Relaxed structures from a DFT study of the etch step (*O)3SiF + FNO(g) → (*O)2SiF2 + *ONO (FNO breaking the Si-O back bond) on amorphous SiO2 with 4.1 OH per nm²

They can include metastable forms, forms that only their symmetry keeps from distorting, and reference structures, such as a clean host or a free molecule. Many lattices were held, and may come from another functional. Learned potentials proposed many of the starting structures, and made any amorphous part.

A slab (2 F, 11 H, 1 N, 60 O and 29 Si atoms), relaxed in r2SCAN+rVV10 with the first 34 atoms held:
103
Lattice="12.0481 0 0 -0.1842 12.0409 0 0 0 25" pbc="T T F"
H 6.495 8.504 6
H 1.397 2.37 6.221
H 5.891 4.253 6.189
H 11.44 11.547 6.235
O 0.269 11.591 6.618
O 0.771 2.226 6.933
O 8.161 3.645 7.092
H 10.633 4.226 7.212
Si 6.606 3.958 7.436
Si 6.571 8.685 7.449
Si 0.771 0.764 7.654
O 7.192 10.182 7.744
H 2.94 4.14 7.884
Si 9.444 3.98 8.027
O 5.941 2.668 8.148
O 7.549 7.546 8.092
O 5.076 8.57 8.086
O 2.237 0.405 8.21
O 6.488 5.182 8.481
O 9.145 0.083 8.704
O 11.695 0.874 8.784
O 9.067 5.368 8.81
O 3.884 10.753 8.875
O 9.703 2.679 8.951
Si 7.654 6.183 8.968
Si 7.948 10.878 9.001
Si 3.326 0.06 9.347
Si 10.2 1.178 9.301
Si 4.285 9.267 9.312
O 8.806 9.659 9.647
O 2.968 8.441 9.835
O 6.863 11.426 10.101
O 5.329 9.28 10.562
O 2.308 11.819 10.685
Si 3.018 4.299 9.328
O 3.018 5.894 9.457
O 4.473 1.164 9.663
Si 5.364 2.517 9.67
O 4.386 3.75 9.991
O 1.811 3.589 10.15
O 7.31 6.423 10.531
Si 2.852 7.019 10.575
O 6.523 2.624 10.822
O 10.342 1.089 10.902
Si 9.198 9.467 11.215
O 1.413 6.772 11.281
O 11.732 3.274 11.539
O 10.686 9.984 11.496
O 4.137 7.03 11.579
Si 1.3 3.311 11.665
O 8.996 7.955 11.709
Si 7.108 11.488 11.704
O 9.047 3.184 11.753
Si 10.455 2.364 11.906
Si 4.961 8.403 11.914
Si 7.62 2.442 12.004
Si 7.65 7.079 11.963
Si 2.003 0.276 12.14
O 7.953 0.863 12.063
O 8.184 10.364 12.105
O 1.946 1.912 12.218
O 0.326 11.781 12.364
O 6.409 8.005 12.492
O 1.704 4.56 12.649
O 5.86 11.318 12.72
Si 1.179 6.114 12.756
Si 11.436 10.556 12.808
O 3.972 9.265 12.854
O 7.927 6.029 13.147
O 11.717 6.138 13.343
O 2.757 11.626 13.275
O 10.712 1.829 13.398
O 0.248 9.308 13.353
O 7.188 2.778 13.539
O 1.976 7.166 13.717
O 10.37 11.209 13.871
Si 3.357 10.271 13.963
Si 1.168 8.434 14.377
Si 5.948 11.263 14.369
Si 10.353 0.677 14.471
N 3.886 2.629 14.473
H 8.002 10.363 14.46
Si 8.241 6.423 14.713
O 9.697 7.153 14.725
Si 7.429 1.813 14.827
O 6.248 0.731 14.931
O 8.803 0.96 14.866
Si 11.193 6.562 14.856
O 2.278 9.49 14.889
O 7.128 10.26 14.859
O 4.559 10.702 14.941
O 2.995 2.403 15.125
F 4.876 3.575 15.229
H 7.023 8.291 15.157
O 7.104 7.348 15.365
O 0.139 7.742 15.417
O 8.448 5.075 15.587
O 11.333 0.757 15.749
O 11.24 5.281 15.838
H 7.705 4.522 15.854
H 10.354 4.941 16.045
F 7.39 2.704 16.129
H 11.405 1.583 16.233

A slab (2 F, 11 H, 1 N, 60 O and 29 Si atoms), relaxed in r2SCAN+rVV10 with the first 34 atoms held:
103
Lattice="12.0481 0 0 -0.1842 12.0409 0 0 0 25" pbc="T T F"
H 6.495 8.504 6
H 1.397 2.37 6.221
H 5.891 4.253 6.189
H 11.44 11.547 6.235
O 0.269 11.591 6.618
O 0.771 2.226 6.933
O 8.161 3.645 7.092
H 10.633 4.226 7.212
Si 6.606 3.958 7.436
Si 6.571 8.685 7.449
Si 0.771 0.764 7.654
O 7.192 10.182 7.744
H 2.94 4.14 7.884
Si 9.444 3.98 8.027
O 5.941 2.668 8.148
O 7.549 7.546 8.092
O 5.076 8.57 8.086
O 2.237 0.405 8.21
O 6.488 5.182 8.481
O 9.145 0.083 8.704
O 11.695 0.874 8.784
O 9.067 5.368 8.81
O 3.884 10.753 8.875
O 9.703 2.679 8.951
Si 7.654 6.183 8.968
Si 7.948 10.878 9.001
Si 3.326 0.06 9.347
Si 10.2 1.178 9.301
Si 4.285 9.267 9.312
O 8.806 9.659 9.647
O 2.968 8.441 9.835
O 6.863 11.426 10.101
O 5.329 9.28 10.562
O 2.308 11.819 10.685
Si 2.99 4.295 9.335
O 2.995 5.891 9.478
O 4.475 1.164 9.668
Si 5.36 2.527 9.67
O 4.359 3.744 9.986
O 1.781 3.595 10.169
O 7.32 6.425 10.534
Si 2.846 7.026 10.588
O 6.516 2.688 10.812
O 10.398 1.11 10.897
Si 9.213 9.476 11.21
O 1.413 6.799 11.312
O 10.715 9.976 11.463
O 4.131 7.045 11.595
Si 1.31 3.32 11.701
O 11.745 3.264 11.656
O 9.011 7.966 11.712
Si 7.161 11.53 11.697
O 9.072 3.219 11.766
O 8.032 0.911 11.852
Si 10.45 2.348 11.948
Si 4.979 8.405 11.912
Si 7.641 2.46 11.965
Si 7.669 7.084 11.961
Si 2.014 0.292 12.136
O 8.208 10.383 12.105
O 1.987 1.925 12.239
O 0.341 11.794 12.367
O 6.426 8.009 12.488
O 1.729 4.581 12.663
Si 1.193 6.126 12.781
Si 11.473 10.538 12.775
O 5.96 11.454 12.796
O 4.037 9.302 12.869
O 7.942 6.043 13.156
O 0.33 9.303 13.287
O 2.78 11.656 13.277
O 10.623 1.751 13.433
O 11.732 6.163 13.373
O 7.16 2.697 13.491
O 2.007 7.163 13.751
O 10.409 11.117 13.863
Si 3.39 10.302 13.957
Si 10.142 0.551 14.415
Si 1.203 8.454 14.366
Si 6.019 11.286 14.427
O 8.521 0.636 14.478
Si 8.238 6.457 14.72
O 9.696 7.186 14.737
H 8.012 10.351 14.656
Si 7.458 1.918 14.914
Si 11.199 6.612 14.875
O 2.316 9.512 14.883
O 7.099 10.187 14.927
O 4.573 10.788 14.94
H 7 8.323 15.13
O 6.278 0.716 15.173
N 4.578 1.84 15.249
O 7.089 7.383 15.35
O 0.144 7.808 15.408
O 8.418 5.129 15.623
F 6.336 2.961 15.74
H 7.67 4.562 15.84
O 10.86 0.69 15.858
F 8.571 2.511 15.934
O 11.26 5.362 15.894
H 10.396 4.952 16.055
O 4.042 1.635 16.185
H 10.556 1.427 16.395

A slab (2 F, 11 H, 1 N, 60 O and 29 Si atoms), relaxed in r2SCAN+rVV10 with the first 34 atoms held:
103
Lattice="12.0481 0 0 -0.1842 12.0409 0 0 0 25" pbc="T T F"
H 6.495 8.504 6
H 1.397 2.37 6.221
H 5.891 4.253 6.189
H 11.44 11.547 6.235
O 0.269 11.591 6.618
O 0.771 2.226 6.933
O 8.161 3.645 7.092
H 10.633 4.226 7.212
Si 6.606 3.958 7.436
Si 6.571 8.685 7.449
Si 0.771 0.764 7.654
O 7.192 10.182 7.744
H 2.94 4.14 7.884
Si 9.444 3.98 8.027
O 5.941 2.668 8.148
O 7.549 7.546 8.092
O 5.076 8.57 8.086
O 2.237 0.405 8.21
O 6.488 5.182 8.481
O 9.145 0.083 8.704
O 11.695 0.874 8.784
O 9.067 5.368 8.81
O 3.884 10.753 8.875
O 9.703 2.679 8.951
Si 7.654 6.183 8.968
Si 7.948 10.878 9.001
Si 3.326 0.06 9.347
Si 10.2 1.178 9.301
Si 4.285 9.267 9.312
O 8.806 9.659 9.647
O 2.968 8.441 9.835
O 6.863 11.426 10.101
O 5.329 9.28 10.562
O 2.308 11.819 10.685
Si 3.002 4.29 9.334
O 2.996 5.886 9.475
O 4.475 1.165 9.667
Si 5.365 2.521 9.673
O 4.376 3.748 9.99
O 1.801 3.57 10.161
O 7.32 6.409 10.539
Si 2.848 7.023 10.583
O 6.517 2.653 10.831
O 10.336 1.062 10.894
Si 9.205 9.468 11.215
O 1.412 6.79 11.3
O 10.707 9.946 11.498
O 11.732 3.225 11.583
O 4.134 7.038 11.586
Si 1.296 3.291 11.68
O 8.998 7.955 11.708
Si 7.128 11.498 11.703
O 9.066 3.167 11.783
Si 10.451 2.309 11.928
Si 4.965 8.409 11.914
O 7.944 0.885 12.04
Si 7.614 2.461 12.018
Si 7.652 7.085 11.966
Si 1.995 0.264 12.139
O 8.211 10.385 12.1
O 1.962 1.9 12.241
O 0.326 11.751 12.351
O 6.416 8.022 12.476
O 1.69 4.556 12.647
O 5.878 11.324 12.725
Si 1.169 6.106 12.759
Si 11.471 10.502 12.806
O 3.996 9.267 12.879
O 7.9 6.076 13.197
O 11.696 6.158 13.322
O 0.321 9.265 13.323
O 2.742 11.612 13.278
O 10.71 1.684 13.38
O 7.166 2.807 13.541
O 1.99 7.115 13.75
O 10.446 11.1 13.93
Si 3.363 10.274 13.974
Si 1.194 8.399 14.39
Si 5.953 11.354 14.367
Si 10.332 0.569 14.478
Si 8.148 6.575 14.745
O 8.725 0.709 14.802
Si 11.173 6.549 14.843
O 9.679 7.14 14.762
O 6.277 0.882 14.856
Si 7.839 2.12 14.896
O 2.31 9.457 14.908
O 4.555 10.794 14.931
N 4.669 1.661 14.987
O 7.127 10.419 14.971
H 7.994 10.848 14.983
O 4.775 2.763 15.091
F 9.172 3.059 15.05
H 7.182 8.633 15.091
O 7.125 7.683 15.291
O 0.134 7.717 15.415
O 7.971 5.277 15.695
O 11.234 0.744 15.808
H 10.465 4.672 15.776
O 11.241 5.25 15.806
H 11.181 1.595 16.252
F 7.187 2.558 16.283
H 7.555 5.436 16.545

A slab (2 F, 11 H, 1 N, 60 O and 29 Si atoms), relaxed in r2SCAN+rVV10 with the first 34 atoms held:
103
Lattice="12.0481 0 0 -0.1842 12.0409 0 0 0 25" pbc="T T F"
H 6.495 8.504 6
H 1.397 2.37 6.221
H 5.891 4.253 6.189
H 11.44 11.547 6.235
O 0.269 11.591 6.618
O 0.771 2.226 6.933
O 8.161 3.645 7.092
H 10.633 4.226 7.212
Si 6.606 3.958 7.436
Si 6.571 8.685 7.449
Si 0.771 0.764 7.654
O 7.192 10.182 7.744
H 2.94 4.14 7.884
Si 9.444 3.98 8.027
O 5.941 2.668 8.148
O 7.549 7.546 8.092
O 5.076 8.57 8.086
O 2.237 0.405 8.21
O 6.488 5.182 8.481
O 9.145 0.083 8.704
O 11.695 0.874 8.784
O 9.067 5.368 8.81
O 3.884 10.753 8.875
O 9.703 2.679 8.951
Si 7.654 6.183 8.968
Si 7.948 10.878 9.001
Si 3.326 0.06 9.347
Si 10.2 1.178 9.301
Si 4.285 9.267 9.312
O 8.806 9.659 9.647
O 2.968 8.441 9.835
O 6.863 11.426 10.101
O 5.329 9.28 10.562
O 2.308 11.819 10.685
Si 3.017 4.292 9.328
O 2.984 5.887 9.461
O 4.471 1.171 9.669
Si 5.369 2.523 9.676
O 4.396 3.764 9.986
O 1.83 3.551 10.151
O 7.324 6.415 10.538
Si 2.84 7.019 10.576
O 6.518 2.649 10.844
O 10.335 1.056 10.897
Si 9.195 9.475 11.217
O 1.401 6.784 11.29
O 11.747 3.237 11.524
O 10.693 9.968 11.493
O 4.134 7.019 11.568
O 9.078 3.163 11.748
Si 1.313 3.285 11.666
O 8.995 7.964 11.72
Si 7.105 11.493 11.71
Si 10.475 2.327 11.895
Si 4.951 8.398 11.905
Si 7.63 2.461 12.016
Si 7.647 7.092 11.967
Si 2.003 0.258 12.145
O 7.918 0.88 12.081
O 8.194 10.384 12.099
O 1.957 1.893 12.242
O 0.329 11.751 12.361
O 6.401 8.016 12.475
O 1.693 4.551 12.633
Si 1.157 6.095 12.748
O 5.844 11.302 12.713
O 3.946 9.237 12.847
Si 11.447 10.521 12.807
O 7.903 6.078 13.188
O 11.686 6.119 13.326
O 0.255 9.268 13.348
O 2.745 11.593 13.278
O 10.76 1.755 13.367
O 7.262 2.879 13.553
O 1.957 7.119 13.738
O 10.403 11.159 13.899
Si 3.343 10.238 13.964
Si 1.152 8.394 14.388
Si 5.897 11.367 14.36
Si 10.391 0.633 14.462
O 6.114 0.895 14.831
O 8.812 0.921 14.846
Si 8.105 6.544 14.752
Si 8.056 2.387 14.891
Si 11.214 6.462 14.878
O 9.679 6.92 14.883
O 2.272 9.447 14.898
O 4.556 10.686 14.924
F 9.338 3.353 15.018
H 7.329 8.71 15.049
O 7.164 10.558 14.966
N 4.642 1.573 15.05
H 7.962 11.096 15.057
O 4.745 2.689 15.202
O 7.196 7.77 15.251
O 0.107 7.699 15.417
O 7.669 5.276 15.664
O 11.352 0.74 15.755
H 10.733 4.536 15.814
O 11.451 5.18 15.837
H 11.444 1.589 16.193
F 7.323 2.604 16.261
H 7.151 5.49 16.443

A slab (2 F, 11 H, 1 N, 60 O and 29 Si atoms), relaxed in r2SCAN+rVV10 with the first 34 atoms held:
103
Lattice="12.0481 0 0 -0.1842 12.0409 0 0 0 25" pbc="T T F"
H 6.495 8.504 6
H 1.397 2.37 6.221
H 5.891 4.253 6.189
H 11.44 11.547 6.235
O 0.269 11.591 6.618
O 0.771 2.226 6.933
O 8.161 3.645 7.092
H 10.633 4.226 7.212
Si 6.606 3.958 7.436
Si 6.571 8.685 7.449
Si 0.771 0.764 7.654
O 7.192 10.182 7.744
H 2.94 4.14 7.884
Si 9.444 3.98 8.027
O 5.941 2.668 8.148
O 7.549 7.546 8.092
O 5.076 8.57 8.086
O 2.237 0.405 8.21
O 6.488 5.182 8.481
O 9.145 0.083 8.704
O 11.695 0.874 8.784
O 9.067 5.368 8.81
O 3.884 10.753 8.875
O 9.703 2.679 8.951
Si 7.654 6.183 8.968
Si 7.948 10.878 9.001
Si 3.326 0.06 9.347
Si 10.2 1.178 9.301
Si 4.285 9.267 9.312
O 8.806 9.659 9.647
O 2.968 8.441 9.835
O 6.863 11.426 10.101
O 5.329 9.28 10.562
O 2.308 11.819 10.685
Si 3.012 4.292 9.328
O 3.007 5.888 9.46
O 4.472 1.165 9.66
Si 5.364 2.515 9.666
O 4.385 3.75 9.994
O 1.808 3.576 10.146
O 7.304 6.413 10.534
Si 2.836 7.021 10.568
O 6.525 2.627 10.813
O 10.335 1.086 10.903
Si 9.206 9.466 11.213
O 1.39 6.784 11.263
O 11.731 3.268 11.542
O 10.695 9.975 11.497
O 4.122 7.024 11.577
Si 1.298 3.303 11.663
O 8.998 7.947 11.698
Si 7.104 11.462 11.717
O 9.045 3.167 11.769
Si 10.459 2.351 11.918
Si 4.95 8.405 11.908
Si 7.614 2.43 12
Si 7.651 7.084 11.958
Si 2.004 0.275 12.143
O 7.925 0.852 12.088
O 8.189 10.35 12.091
O 1.957 1.914 12.223
O 0.329 11.779 12.355
O 6.389 7.98 12.491
O 1.712 4.574 12.623
Si 1.163 6.12 12.736
O 5.867 11.255 12.739
Si 11.425 10.567 12.814
O 3.956 9.248 12.852
O 4.857 4.661 13.043
O 7.927 6.035 13.153
O 11.711 6.131 13.341
O 2.758 11.62 13.27
O 10.73 1.821 13.404
O 0.236 9.313 13.368
O 7.134 2.8 13.516
O 1.974 7.164 13.697
O 10.368 11.231 13.863
Si 3.36 10.274 13.962
N 4.444 4.704 14.077
Si 1.17 8.437 14.371
Si 5.974 11.238 14.399
Si 10.34 0.681 14.49
Si 8.272 6.448 14.702
O 9.723 7.159 14.736
Si 7.403 1.831 14.81
O 6.246 0.733 14.892
O 8.822 1.086 14.91
Si 11.212 6.553 14.862
O 2.285 9.481 14.887
O 4.561 10.684 14.941
H 7.252 9.447 15.002
O 7.228 10.42 14.955
F 5.484 5.533 15.051
H 6.329 7.254 15.324
O 7.241 7.576 15.272
O 0.166 7.721 15.421
O 8.434 5.123 15.62
O 11.326 0.736 15.766
H 7.685 4.543 15.804
O 11.253 5.267 15.837
F 7.231 2.777 16.071
H 10.37 4.929 16.053
H 11.367 1.541 16.287

A slab (2 F, 11 H, 1 N, 60 O and 29 Si atoms), relaxed in r2SCAN+rVV10 with the first 34 atoms held:
103
Lattice="12.0481 0 0 -0.1842 12.0409 0 0 0 25" pbc="T T F"
H 6.495 8.504 6
H 1.397 2.37 6.221
H 5.891 4.253 6.189
H 11.44 11.547 6.235
O 0.269 11.591 6.618
O 0.771 2.226 6.933
O 8.161 3.645 7.092
H 10.633 4.226 7.212
Si 6.606 3.958 7.436
Si 6.571 8.685 7.449
Si 0.771 0.764 7.654
O 7.192 10.182 7.744
H 2.94 4.14 7.884
Si 9.444 3.98 8.027
O 5.941 2.668 8.148
O 7.549 7.546 8.092
O 5.076 8.57 8.086
O 2.237 0.405 8.21
O 6.488 5.182 8.481
O 9.145 0.083 8.704
O 11.695 0.874 8.784
O 9.067 5.368 8.81
O 3.884 10.753 8.875
O 9.703 2.679 8.951
Si 7.654 6.183 8.968
Si 7.948 10.878 9.001
Si 3.326 0.06 9.347
Si 10.2 1.178 9.301
Si 4.285 9.267 9.312
O 8.806 9.659 9.647
O 2.968 8.441 9.835
O 6.863 11.426 10.101
O 5.329 9.28 10.562
O 2.308 11.819 10.685
Si 3.018 4.299 9.329
O 3.027 5.895 9.46
O 4.471 1.161 9.657
Si 5.359 2.513 9.659
O 4.384 3.746 9.992
O 1.807 3.604 10.153
O 7.313 6.455 10.52
Si 2.859 7.022 10.572
O 6.54 2.61 10.773
O 10.348 1.1 10.903
Si 9.177 9.47 11.222
O 1.408 6.794 11.267
O 11.727 3.293 11.533
O 10.65 10.024 11.5
O 4.132 7.034 11.589
Si 1.295 3.319 11.666
O 9.004 7.961 11.749
Si 7.088 11.502 11.705
O 9.039 3.177 11.75
Si 10.456 2.374 11.915
Si 4.98 8.396 11.924
Si 7.609 2.439 11.974
Si 7.671 7.054 11.972
Si 1.997 0.289 12.135
O 7.963 0.863 12.058
O 8.128 10.338 12.11
O 1.951 1.925 12.213
O 0.311 11.814 12.35
O 6.414 7.946 12.522
O 1.689 4.583 12.645
Si 1.163 6.13 12.729
O 5.832 11.365 12.716
Si 11.389 10.623 12.807
O 4.005 9.259 12.88
O 7.995 5.9 13.034
O 11.692 6.149 13.315
O 2.74 11.613 13.259
O 10.757 1.846 13.399
O 0.198 9.366 13.362
O 7.053 2.799 13.457
O 1.917 7.189 13.723
O 10.311 11.272 13.85
Si 3.366 10.285 13.963
H 7.813 10.187 14.137
Si 1.125 8.485 14.357
Si 5.935 11.338 14.372
Si 10.308 0.743 14.486
Si 8.534 5.634 14.54
O 9.24 4.167 14.573
O 8.764 1.102 14.843
Si 7.375 1.914 14.792
O 7.178 10.409 14.832
O 6.215 0.803 14.937
Si 11.263 6.499 14.865
O 9.674 6.765 14.897
O 2.269 9.497 14.876
O 4.55 10.751 14.945
H 9.994 4.08 15.175
O 0.066 7.795 15.394
O 7.335 5.796 15.608
O 11.256 0.913 15.776
O 11.52 5.216 15.84
F 7.21 2.876 16.037
H 6.99 4.975 15.974
H 0.363 4.961 16.092
H 11.14 0.206 16.432
N 9.407 9.464 16.35
O 8.822 8.884 17.101
F 10.162 10.717 17.104

A slab (2 F, 11 H, 1 N, 60 O and 29 Si atoms), relaxed in r2SCAN+rVV10 with the first 34 atoms held:
103
Lattice="12.0481 0 0 -0.1842 12.0409 0 0 0 25" pbc="T T F"
H 6.495 8.504 6
H 1.397 2.37 6.221
H 5.891 4.253 6.189
H 11.44 11.547 6.235
O 0.269 11.591 6.618
O 0.771 2.226 6.933
O 8.161 3.645 7.092
H 10.633 4.226 7.212
Si 6.606 3.958 7.436
Si 6.571 8.685 7.449
Si 0.771 0.764 7.654
O 7.192 10.182 7.744
H 2.94 4.14 7.884
Si 9.444 3.98 8.027
O 5.941 2.668 8.148
O 7.549 7.546 8.092
O 5.076 8.57 8.086
O 2.237 0.405 8.21
O 6.488 5.182 8.481
O 9.145 0.083 8.704
O 11.695 0.874 8.784
O 9.067 5.368 8.81
O 3.884 10.753 8.875
O 9.703 2.679 8.951
Si 7.654 6.183 8.968
Si 7.948 10.878 9.001
Si 3.326 0.06 9.347
Si 10.2 1.178 9.301
Si 4.285 9.267 9.312
O 8.806 9.659 9.647
O 2.968 8.441 9.835
O 6.863 11.426 10.101
O 5.329 9.28 10.562
O 2.308 11.819 10.685
Si 3.023 4.299 9.325
O 3.041 5.895 9.452
O 4.472 1.161 9.659
Si 5.363 2.512 9.662
O 4.384 3.742 9.996
O 1.806 3.599 10.139
O 7.302 6.461 10.515
Si 2.86 7.018 10.568
O 6.537 2.611 10.784
O 10.347 1.105 10.904
Si 9.174 9.474 11.224
O 1.41 6.768 11.253
O 11.73 3.295 11.532
O 10.645 10.033 11.511
O 4.132 7.034 11.587
Si 1.296 3.319 11.652
O 9 7.962 11.741
Si 7.088 11.502 11.707
O 9.034 3.183 11.761
Si 10.452 2.382 11.91
Si 4.977 8.397 11.923
Si 7.605 2.441 11.99
Si 7.668 7.055 11.966
Si 1.994 0.288 12.133
O 7.963 0.865 12.061
O 8.132 10.344 12.112
O 1.959 1.928 12.213
O 0.305 11.824 12.353
O 6.409 7.942 12.528
O 1.72 4.573 12.632
Si 1.177 6.124 12.73
O 5.831 11.36 12.714
Si 11.392 10.625 12.816
O 4.003 9.262 12.877
O 7.987 5.894 13.019
O 11.715 6.125 13.317
O 2.735 11.619 13.262
O 10.748 1.857 13.397
O 0.207 9.374 13.363
O 7.054 2.797 13.474
O 1.939 7.207 13.687
O 10.328 11.281 13.878
Si 3.361 10.284 13.963
H 7.881 10.246 14.26
Si 1.13 8.473 14.352
Si 5.932 11.332 14.372
Si 10.298 0.76 14.483
Si 8.492 5.706 14.556
O 9.114 4.215 14.713
Si 7.367 1.92 14.822
O 3.882 3.624 14.808
O 9.681 6.798 14.85
O 6.206 0.802 14.921
O 8.757 1.088 14.858
Si 11.261 6.481 14.869
O 2.267 9.497 14.876
O 7.139 10.377 14.861
O 4.541 10.753 14.944
N 2.819 3.355 15.004
H 9.904 4.176 15.278
O 0.083 7.775 15.38
O 7.261 5.911 15.582
H 6.822 6.765 15.604
F 2.048 4.65 15.684
O 11.267 0.98 15.759
O 11.476 5.198 15.834
H 0.338 4.855 15.917
F 7.193 2.82 16.093
H 11.122 0.469 16.557

A slab (2 F, 11 H, 1 N, 60 O and 29 Si atoms), relaxed in r2SCAN+rVV10 with the first 34 atoms held:
103
Lattice="12.0481 0 0 -0.1842 12.0409 0 0 0 25" pbc="T T F"
H 6.495 8.504 6
H 1.397 2.37 6.221
H 5.891 4.253 6.189
H 11.44 11.547 6.235
O 0.269 11.591 6.618
O 0.771 2.226 6.933
O 8.161 3.645 7.092
H 10.633 4.226 7.212
Si 6.606 3.958 7.436
Si 6.571 8.685 7.449
Si 0.771 0.764 7.654
O 7.192 10.182 7.744
H 2.94 4.14 7.884
Si 9.444 3.98 8.027
O 5.941 2.668 8.148
O 7.549 7.546 8.092
O 5.076 8.57 8.086
O 2.237 0.405 8.21
O 6.488 5.182 8.481
O 9.145 0.083 8.704
O 11.695 0.874 8.784
O 9.067 5.368 8.81
O 3.884 10.753 8.875
O 9.703 2.679 8.951
Si 7.654 6.183 8.968
Si 7.948 10.878 9.001
Si 3.326 0.06 9.347
Si 10.2 1.178 9.301
Si 4.285 9.267 9.312
O 8.806 9.659 9.647
O 2.968 8.441 9.835
O 6.863 11.426 10.101
O 5.329 9.28 10.562
O 2.308 11.819 10.685
Si 3.013 4.291 9.33
O 2.992 5.887 9.458
O 4.472 1.167 9.662
Si 5.366 2.519 9.673
O 4.39 3.756 9.99
O 1.815 3.568 10.154
O 7.308 6.42 10.531
Si 2.842 7.018 10.571
O 6.521 2.626 10.831
O 10.339 1.085 10.903
Si 9.2 9.464 11.213
O 1.405 6.789 11.286
O 11.734 3.264 11.546
O 10.693 9.968 11.491
O 4.136 7.022 11.565
Si 1.304 3.298 11.672
O 8.992 7.952 11.709
Si 7.106 11.48 11.705
O 9.046 3.173 11.774
Si 10.457 2.354 11.914
Si 4.955 8.398 11.906
Si 7.614 2.436 12.019
Si 7.648 7.076 11.962
Si 2.009 0.269 12.146
O 7.943 0.857 12.069
O 8.19 10.362 12.103
O 1.95 1.903 12.231
O 0.333 11.767 12.363
O 6.399 7.992 12.492
O 1.704 4.565 12.637
Si 1.169 6.11 12.75
O 5.859 11.292 12.719
Si 11.444 10.54 12.803
O 3.96 9.24 12.854
O 7.919 6.027 13.15
O 11.708 6.137 13.338
O 0.257 9.289 13.347
O 2.759 11.604 13.274
O 10.726 1.809 13.401
O 7.176 2.765 13.556
O 1.975 7.144 13.729
O 10.377 11.185 13.867
Si 3.358 10.256 13.966
O 4.652 5.728 14.18
Si 1.167 8.421 14.38
Si 5.952 11.244 14.369
Si 10.365 0.654 14.47
H 8.025 10.388 14.499
Si 8.24 6.432 14.713
O 9.693 7.163 14.717
Si 7.441 1.789 14.838
O 6.259 0.707 14.927
O 8.813 0.93 14.851
Si 11.183 6.556 14.852
O 2.283 9.468 14.895
O 7.138 10.24 14.854
O 4.571 10.663 14.939
H 7.06 8.334 15.145
N 4.71 5.844 15.293
O 7.093 7.38 15.329
O 0.136 7.727 15.419
O 8.409 5.093 15.604
O 11.34 0.722 15.751
O 11.21 5.269 15.826
F 5.648 4.685 15.901
H 7.596 4.663 15.913
H 10.323 4.941 16.045
F 7.412 2.654 16.15
H 11.441 1.55 16.225

A slab (1 F, 11 H, 59 O and 29 Si atoms), relaxed in r2SCAN+rVV10 with the first 34 atoms held:
100
Lattice="12.0481 0 0 -0.1842 12.0409 0 0 0 25" pbc="T T F"
H 6.495 8.504 6
H 1.397 2.37 6.221
H 5.891 4.253 6.189
H 11.44 11.547 6.235
O 0.269 11.591 6.618
O 0.771 2.226 6.933
O 8.161 3.645 7.092
H 10.633 4.226 7.212
Si 6.606 3.958 7.436
Si 6.571 8.685 7.449
Si 0.771 0.764 7.654
O 7.192 10.182 7.744
H 2.94 4.14 7.884
Si 9.444 3.98 8.027
O 5.941 2.668 8.148
O 7.549 7.546 8.092
O 5.076 8.57 8.086
O 2.237 0.405 8.21
O 6.488 5.182 8.481
O 9.145 0.083 8.704
O 11.695 0.874 8.784
O 9.067 5.368 8.81
O 3.884 10.753 8.875
O 9.703 2.679 8.951
Si 7.654 6.183 8.968
Si 7.948 10.878 9.001
Si 3.326 0.06 9.347
Si 10.2 1.178 9.301
Si 4.285 9.267 9.312
O 8.806 9.659 9.647
O 2.968 8.441 9.835
O 6.863 11.426 10.101
O 5.329 9.28 10.562
O 2.308 11.819 10.685
Si 3.012 4.296 9.329
O 2.999 5.892 9.459
O 4.471 1.166 9.66
Si 5.361 2.518 9.665
O 4.386 3.754 9.988
O 1.809 3.584 10.151
O 7.298 6.422 10.53
Si 2.834 7.02 10.572
O 6.529 2.626 10.803
O 10.333 1.085 10.903
Si 9.204 9.472 11.214
O 1.394 6.791 11.28
O 11.731 3.27 11.537
O 10.692 9.981 11.501
O 4.123 7.027 11.576
Si 1.299 3.312 11.669
O 8.992 7.954 11.704
Si 7.105 11.472 11.716
O 9.046 3.175 11.754
Si 10.458 2.356 11.911
Si 4.942 8.404 11.904
Si 7.614 2.441 11.992
Si 7.649 7.084 11.952
Si 2.005 0.283 12.141
O 7.924 0.861 12.09
O 8.184 10.353 12.091
O 1.953 1.918 12.219
O 0.329 11.786 12.359
O 6.38 7.97 12.51
O 1.693 4.578 12.637
O 5.869 11.264 12.741
Si 1.169 6.126 12.754
Si 11.422 10.579 12.817
O 3.965 9.251 12.863
O 7.934 6.026 13.141
O 2.763 11.626 13.266
O 10.719 1.833 13.403
O 11.712 6.15 13.362
O 0.233 9.328 13.375
O 7.152 2.821 13.51
O 1.969 7.183 13.712
O 10.36 11.244 13.862
Si 3.364 10.285 13.963
Si 1.168 8.457 14.378
Si 5.974 11.262 14.398
Si 10.333 0.694 14.488
Si 8.283 6.438 14.685
H 6.346 7.503 14.708
Si 7.401 1.85 14.799
O 9.718 7.17 14.76
O 6.241 0.756 14.888
O 8.816 1.101 14.916
Si 11.22 6.576 14.882
O 2.288 9.497 14.891
O 4.57 10.689 14.942
H 7.292 9.5 15.028
O 7.242 10.466 14.966
O 7.166 7.511 15.214
O 0.162 7.754 15.436
O 8.448 5.133 15.624
O 11.318 0.746 15.766
H 7.747 4.494 15.799
O 11.268 5.304 15.873
F 7.23 2.806 16.059
H 10.391 4.95 16.079
H 11.364 1.549 16.29
